Relaxed structures: TiAl3

In TiAl3, one Ti atom in 8 was replaced by Mg, Pb or Bi. All runs used one cell of 32 atoms, in which the atoms and the lattice relaxed.

TiAl3 (Pm-3m), relaxed in LDA (CP2K):
{"group": "Pm-3m", "cell": {"a": 3.898}, "sites": [["Al", "3c", 0, 0.5, 0.5], ["Ti", "1a", 0, 0, 0]]}

Mg substituting for Ti in TiAl3 (Pm-3m), 1 in 8, relaxed in r2SCAN (our DFT code):
{"group": "Pm-3m", "cell": {"a": 7.944}, "sites": [["Al", "12i", 0, 0.2522, 0.2522], ["Al", "12j", 0.2494, 0.2494, 0.5], ["Mg", "1a", 0, 0, 0], ["Ti", "1b", 0.5, 0.5, 0.5], ["Ti", "3c", 0, 0.5, 0.5], ["Ti", "3d", 0, 0, 0.5]]}

Mg substituting for Ti in TiAl3 (Pm-3m), 1 in 8, relaxed in PBEsol (VASP):
{"group": "Pm-3m", "cell": {"a": 7.935}, "sites": [["Al", "12i", 0, 0.2525, 0.2525], ["Al", "12j", 0.2496, 0.2496, 0.5], ["Mg", "1a", 0, 0, 0], ["Ti", "1b", 0.5, 0.5, 0.5], ["Ti", "3c", 0, 0.5, 0.5], ["Ti", "3d", 0, 0, 0.5]]}

Mg substituting for Ti in TiAl3 (Pm-3m), 1 in 8, relaxed in r2SCAN+SOC (our DFT code):
{"group": "Pm-3m", "cell": {"a": 7.944}, "sites": [["Al", "12i", 0, 0.2522, 0.2522], ["Al", "12j", 0.2494, 0.2494, 0.5], ["Mg", "1a", 0, 0, 0], ["Ti", "1b", 0.5, 0.5, 0.5], ["Ti", "3c", 0, 0.5, 0.5], ["Ti", "3d", 0, 0, 0.5]]}

Mg substituting for Ti in TiAl3 (Pm-3m), 1 in 8, relaxed in HSE06 (our DFT code):
{"group": "Pm-3m", "cell": {"a": 7.948}, "sites": [["Al", "12i", 0, 0.2522, 0.2522], ["Al", "12j", 0.2492, 0.2492, 0.5], ["Mg", "1a", 0, 0, 0], ["Ti", "1b", 0.5, 0.5, 0.5], ["Ti", "3c", 0, 0.5, 0.5], ["Ti", "3d", 0, 0, 0.5]]}

Pb substituting for Ti in TiAl3 (Pm-3m), 1 in 8, relaxed in r2SCAN (our DFT code):
{"group": "Pm-3m", "cell": {"a": 8.009}, "sites": [["Al", "12i", 0, 0.2574, 0.2574], ["Al", "12j", 0.2504, 0.2504, 0.5], ["Pb", "1a", 0, 0, 0], ["Ti", "1b", 0.5, 0.5, 0.5], ["Ti", "3c", 0, 0.5, 0.5], ["Ti", "3d", 0, 0, 0.5]]}

Pb substituting for Ti in TiAl3 (Pm-3m), 1 in 8, relaxed in PBEsol (VASP):
{"group": "Pm-3m", "cell": {"a": 7.998}, "sites": [["Al", "12i", 0, 0.2576, 0.2576], ["Al", "12j", 0.2506, 0.2506, 0.5], ["Pb", "1a", 0, 0, 0], ["Ti", "1b", 0.5, 0.5, 0.5], ["Ti", "3c", 0, 0.5, 0.5], ["Ti", "3d", 0, 0, 0.5]]}

Pb substituting for Ti in TiAl3 (Pm-3m), 1 in 8, relaxed in r2SCAN+SOC (our DFT code):
{"group": "Pm-3m", "cell": {"a": 8.007}, "sites": [["Al", "12i", 0, 0.2572, 0.2572], ["Al", "12j", 0.2502, 0.2502, 0.5], ["Pb", "1a", 0, 0, 0], ["Ti", "1b", 0.5, 0.5, 0.5], ["Ti", "3c", 0, 0.5, 0.5], ["Ti", "3d", 0, 0, 0.5]]}

Pb substituting for Ti in TiAl3 (Pm-3m), 1 in 8, relaxed in HSE06 (our DFT code):
{"group": "Pm-3m", "cell": {"a": 8.014}, "sites": [["Al", "12i", 0, 0.2576, 0.2576], ["Al", "12j", 0.2504, 0.2504, 0.5], ["Pb", "1a", 0, 0, 0], ["Ti", "1b", 0.5, 0.5, 0.5], ["Ti", "3c", 0, 0.5, 0.5], ["Ti", "3d", 0, 0, 0.5]]}

Bi substituting for Ti in TiAl3 (Pm-3m), 1 in 8, relaxed in r2SCAN (our DFT code):
{"group": "Pm-3m", "cell": {"a": 8.015}, "sites": [["Al", "12i", 0, 0.2574, 0.2574], ["Al", "12j", 0.2504, 0.2504, 0.5], ["Bi", "1a", 0, 0, 0], ["Ti", "1b", 0.5, 0.5, 0.5], ["Ti", "3c", 0, 0.5, 0.5], ["Ti", "3d", 0, 0, 0.5]]}

Bi substituting for Ti in TiAl3 (Pm-3m), 1 in 8, relaxed in PBEsol (VASP):
{"group": "Pm-3m", "cell": {"a": 8.004}, "sites": [["Al", "12i", 0, 0.2576, 0.2576], ["Al", "12j", 0.2505, 0.2505, 0.5], ["Bi", "1a", 0, 0, 0], ["Ti", "1b", 0.5, 0.5, 0.5], ["Ti", "3c", 0, 0.5, 0.5], ["Ti", "3d", 0, 0, 0.5]]}

Bi substituting for Ti in TiAl3 (Pm-3m), 1 in 8, relaxed in r2SCAN+SOC (our DFT code):
{"group": "Pm-3m", "cell": {"a": 8.016}, "sites": [["Al", "12i", 0, 0.2573, 0.2573], ["Al", "12j", 0.2501, 0.2501, 0.5], ["Bi", "1a", 0, 0, 0], ["Ti", "1b", 0.5, 0.5, 0.5], ["Ti", "3c", 0, 0.5, 0.5], ["Ti", "3d", 0, 0, 0.5]]}

Bi substituting for Ti in TiAl3 (Pm-3m), 1 in 8, relaxed in HSE06 (our DFT code):
{"group": "Pm-3m", "cell": {"a": 8.02}, "sites": [["Al", "12i", 0, 0.2575, 0.2575], ["Al", "12j", 0.2502, 0.2502, 0.5], ["Bi", "1a", 0, 0, 0], ["Ti", "1b", 0.5, 0.5, 0.5], ["Ti", "3c", 0, 0.5, 0.5], ["Ti", "3d", 0, 0, 0.5]]}

Bi substituting for Ti in TiAl3 (Pm-3m), 1 in 8, relaxed in LDA (CP2K):
{"group": "Pm-3m", "cell": {"a": 7.907}, "sites": [["Al", "12i", 0, 0.2578, 0.2578], ["Al", "12j", 0.2504, 0.2504, 0.5], ["Bi", "1a", 0, 0, 0], ["Ti", "1b", 0.5, 0.5, 0.5], ["Ti", "3c", 0, 0.5, 0.5], ["Ti", "3d", 0, 0, 0.5]]}
